Relaxed structures from a DFT study of B at the coincidence interface of Ru(0001) with β-Si3N4(0001)

They can include metastable forms and reference structures, such as a clean host or a free molecule. Learned potentials proposed many of the starting structures, and made any amorphous part.

A slab (BN96Ru150Si72, net moment 1 μB), relaxed in r2SCAN with the first 67 atoms held:
319
Lattice="13.5215 0 0 -6.7608 11.71 0 0 0 35.77" pbc="T T F"
N 11.282 1.07 15.294
N 2.063 1.39 15.295
N 6.953 1.432 15.294
N 4.525 4.998 15.295
N 0.169 5.326 15.295
N 8.827 5.316 15.28
N -2.257 8.893 15.28
N 2.044 9.211 15.294
N 6.948 9.215 15.28
Si 5.221 1.648 15.429
Si -1.186 2.462 15.429
Si 9.543 3.704 15.356
Si -1.563 5.524 15.421
Si 5.563 6.399 15.421
Si 2.723 7.604 15.429
Si 5.194 9.401 15.356
Si -1.219 10.318 15.356
Si -4.003 11.5 15.421
N 4.496 0.027 15.486
N -2.228 3.9 15.486
N 4.488 7.787 15.486
N 9.013 0.001 16.692
Si 10.805 0.17 16.692
Si 7.971 1.469 16.692
N 8.974 2.833 16.679
N 2.252 3.904 16.69
Si 8.375 6.158 16.708
N -4.508 7.808 16.66
Si -2.761 8.08 16.708
Si 7.904 9.185 16.708
Si 1.502 10.075 16.692
N -0.181 10.261 16.679
N 4.724 10.329 16.679
Si 1.597 2.174 16.758
N -0.166 2.264 16.848
N 4.882 2.631 16.848
Si 4.079 4.202 16.758
Si 1.082 5.337 16.758
N 2.041 6.818 16.848
N -2.109 6.414 16.856
N 6.606 6.427 16.856
N -4.501 10.583 16.856
Ru -3.128 5.488 18.645
Ru 6.313 7.772 18.645
Ru -3.189 10.163 18.645
Ru 2.24 0.791 18.666
Ru -0.457 0.888 18.69
Ru 6.22 3.066 18.69
Ru 9.002 3.11 18.708
Ru 4.955 5.45 18.666
Ru 7.588 5.405 18.734
Ru -0.438 5.472 18.666
Ru -1.716 7.775 18.734
Ru 0.995 7.76 18.69
Ru -0.434 10.147 18.708
Ru -5.877 10.243 18.734
Ru 4.95 10.166 18.708
Ru 4.944 0.763 18.763
Ru 3.578 3.05 18.85
Ru -1.814 3.144 18.763
Ru 0.849 3.183 18.85
Ru 2.329 5.48 18.85
Ru -4.508 7.808 18.815
Ru 3.627 7.806 18.763
Ru 7.614 0.785 18.866
Ru 10.392 0.82 18.866
Ru 2.272 10.108 18.866
B -1.858 7.485 6.072
N -2.252 4.004 6.478
N 4.502 7.8 6.501
N -2.279 11.643 6.523
N -2.063 8.671 6.641
Si -1.123 10.261 6.627
N 11.25 1.157 6.731
N 6.932 1.335 6.708
N 2.045 1.412 6.72
N 4.492 4.956 6.7
N 0.202 5.388 6.732
N 8.784 5.356 6.678
Si -1.411 5.603 6.74
N 2.057 9.222 6.703
N 6.966 9.224 6.694
Si 9.588 3.983 6.915
Si 5.31 6.31 6.942
Si 5.38 9.253 6.934
Si 2.814 0.03 6.966
Si 5.347 1.4 6.952
Si -1.455 2.525 6.957
Si 2.802 7.825 6.954
Si 10.766 0.221 8.042
Si 7.973 1.421 8.035
Si 8.273 6.186 8.04
N 9.015 0.003 8.068
Si 1.53 2.297 8.058
N 4.69 2.432 8.149
N 9.036 2.872 8.113
N 2.251 3.897 8.081
Si 3.993 4.083 8.052
Si 1.195 5.312 8.056
N 8.994 7.816 8.057
Si 7.953 9.244 8.054
Si 1.552 10.094 8.054
N -0.239 10.252 8.12
N 4.697 10.263 8.131
N -0.235 2.549 8.163
N -2.093 6.342 8.22
N 6.512 6.429 8.152
N 2.306 6.738 8.171
Si -2.816 7.926 8.203
N -4.436 10.619 8.157
N 4.51 0.01 9.547
N 11.293 1.003 9.574
N 1.972 1.416 9.577
N 7.006 1.472 9.562
Si 5.25 1.629 9.619
Si -1.221 2.45 9.622
Si 9.481 3.731 9.593
N 11.254 3.888 9.559
N 4.534 4.902 9.572
N 8.729 5.333 9.556
N 0.242 5.365 9.587
Si -1.509 5.497 9.62
Si 5.532 6.355 9.623
Si 2.731 7.632 9.627
N 4.506 7.812 9.554
N -2.25 8.837 9.566
N 1.993 9.233 9.573
N 6.999 9.289 9.566
Si 5.237 9.438 9.604
Si -1.215 10.277 9.564
Si -4.021 11.54 9.625
N 9.009 0 11.018
Si 10.765 0.187 11.005
Si 7.973 1.428 11.001
Si 1.531 2.288 11.013
N 4.739 2.475 11.048
N 9.002 2.869 11.021
N 2.253 3.899 11.025
Si 4.006 4.087 11.011
Si 1.215 5.327 11.016
Si 8.289 6.194 10.997
N 6.528 6.375 11.046
N -4.507 7.806 10.995
Si -2.752 7.982 11.02
Si 7.977 9.238 11.001
Si 1.531 10.097 11.002
N -0.237 10.272 11.006
N 4.733 10.281 11.028
N -4.505 10.671 11.048
N -0.23 2.466 11.052
N -2.018 6.374 11.052
N 2.251 6.766 11.054
N 6.982 1.454 12.448
N 8.769 5.327 12.437
N -2.237 8.84 12.443
N 2.002 9.225 12.449
N 6.986 9.258 12.44
N 4.503 0.004 12.494
N 11.285 1.032 12.451
N 2.009 1.419 12.459
Si 5.223 1.62 12.499
Si -1.213 2.474 12.5
Si 9.512 3.718 12.462
N -2.252 3.906 12.499
N 4.524 4.935 12.457
N 0.225 5.354 12.463
Si -1.533 5.519 12.5
Si 5.543 6.377 12.497
Si 2.744 7.619 12.502
N 4.504 7.804 12.498
Si 5.221 9.419 12.466
Si -1.215 10.288 12.456
Si -4.013 11.527 12.498
N 9.012 0 13.917
Si 10.774 0.182 13.882
Si 7.975 1.437 13.88
Si 1.537 2.287 13.895
N -0.219 2.463 13.944
N 4.736 2.484 13.942
N 9.017 2.868 13.892
N 2.253 3.904 13.924
Si 4.011 4.094 13.894
Si 1.21 5.332 13.896
Si 8.296 6.194 13.871
N -2.031 6.381 13.942
N 6.539 6.376 13.939
N 2.241 6.765 13.945
N -4.508 7.807 13.891
Si -2.753 7.992 13.876
Si 7.976 9.235 13.873
Si 1.526 10.094 13.881
N -0.234 10.283 13.889
N 4.732 10.273 13.894
N -4.51 10.665 13.94
Ru 0.914 1.538 20.807
Ru 3.59 1.502 20.829
Ru 6.286 1.565 20.815
Ru 11.734 1.575 20.816
Ru -0.495 3.942 20.829
Ru 4.968 3.925 20.808
Ru 7.649 3.887 20.795
Ru 10.34 3.919 20.769
Ru 0.873 6.242 20.806
Ru 9.008 6.202 20.791
Ru 3.661 6.261 20.828
Ru -3.118 8.603 20.791
Ru -0.434 8.584 20.795
Ru 2.259 8.562 20.817
Ru 4.985 8.6 20.769
Ru 7.627 8.61 20.791
Ru -1.807 10.896 20.767
Ru 6.304 10.945 20.794
Ru 8.99 1.58 20.888
Ru 2.252 3.901 20.854
Ru -1.828 6.235 20.871
Ru 6.312 6.271 20.871
Ru -4.489 10.912 20.87
Ru 0.894 10.898 20.888
Ru 3.634 10.936 20.889
Ru 2.248 0.773 22.945
Ru 0.883 3.118 22.949
Ru 3.617 3.111 22.948
Ru -0.456 5.471 22.944
Ru 2.256 5.482 22.948
Ru 4.964 5.465 22.944
Ru 7.664 5.461 22.939
Ru 10.348 5.46 22.947
Ru -1.802 7.811 22.941
Ru 6.311 7.824 22.947
Ru -3.144 10.14 22.947
Ru 7.656 10.149 22.94
Ru 4.962 0.764 22.965
Ru 7.645 0.776 22.958
Ru 10.369 0.796 22.958
Ru 13.065 0.784 22.954
Ru 6.306 3.118 22.953
Ru 9.012 3.144 22.954
Ru 11.701 3.128 22.964
Ru 0.906 7.809 22.953
Ru 3.616 7.819 22.965
Ru 9.013 7.807 22.959
Ru -0.471 10.138 22.954
Ru 2.265 10.14 22.957
Ru 4.976 10.14 22.955
Ru 0.903 1.561 25.111
Ru 3.601 1.559 25.109
Ru 6.306 1.562 25.115
Ru 9.011 1.56 25.114
Ru 11.722 1.56 25.116
Ru -0.451 3.903 25.109
Ru 2.252 3.901 25.088
Ru 4.954 3.903 25.111
Ru 7.659 3.904 25.107
Ru 10.361 3.905 25.112
Ru -1.807 6.243 25.115
Ru 0.899 6.24 25.111
Ru 3.606 6.24 25.11
Ru 6.31 6.246 25.114
Ru 9.01 6.242 25.103
Ru -3.155 8.584 25.102
Ru -0.453 8.583 25.107
Ru 2.251 8.579 25.114
Ru 4.961 8.587 25.113
Ru 7.661 8.587 25.102
Ru -4.507 10.924 25.116
Ru -1.806 10.922 25.113
Ru 0.901 10.925 25.115
Ru 3.605 10.928 25.116
Ru 6.312 10.928 25.109
Ru -0.449 0.777 27.248
Ru 2.252 0.778 27.237
Ru 4.955 0.776 27.25
Ru 7.661 0.777 27.24
Ru 10.365 0.777 27.241
Ru 0.9 3.12 27.241
Ru 3.604 3.118 27.241
Ru 6.307 3.121 27.248
Ru 9.011 3.121 27.241
Ru -0.453 5.46 27.237
Ru 2.253 5.461 27.24
Ru 4.956 5.461 27.236
Ru 7.662 5.463 27.239
Ru 10.362 5.463 27.242
Ru -1.807 7.804 27.24
Ru 0.898 7.801 27.249
Ru 6.311 7.804 27.242
Ru -3.157 10.142 27.242
Ru -0.452 10.143 27.241
Ru 2.252 10.144 27.242
Ru 4.958 10.146 27.241
Ru 7.661 10.142 27.24
Ru 11.717 3.121 27.251
Ru 3.606 7.802 27.251
Ru 9.013 7.803 27.253
Ru 0.899 1.561 29.289
Ru 3.605 1.556 29.288
Ru 6.309 1.559 29.288
Ru 9.012 1.557 29.288
Ru 11.718 1.556 29.288
Ru -0.453 3.899 29.288
Ru 2.253 3.899 29.281
Ru 4.953 3.897 29.288
Ru 7.662 3.9 29.287
Ru 10.363 3.901 29.288
Ru -1.803 6.241 29.293
Ru 0.903 6.24 29.288
Ru 3.604 6.242 29.288
Ru 6.307 6.241 29.293
Ru 9.012 6.241 29.29
Ru -3.156 8.583 29.29
Ru -0.454 8.584 29.288
Ru 2.25 8.581 29.288
Ru 4.96 8.584 29.288
Ru 7.66 8.583 29.29
Ru -4.509 10.927 29.294
Ru -1.806 10.923 29.288
Ru 0.901 10.926 29.288
Ru 3.603 10.926 29.289
Ru 6.31 10.923 29.287
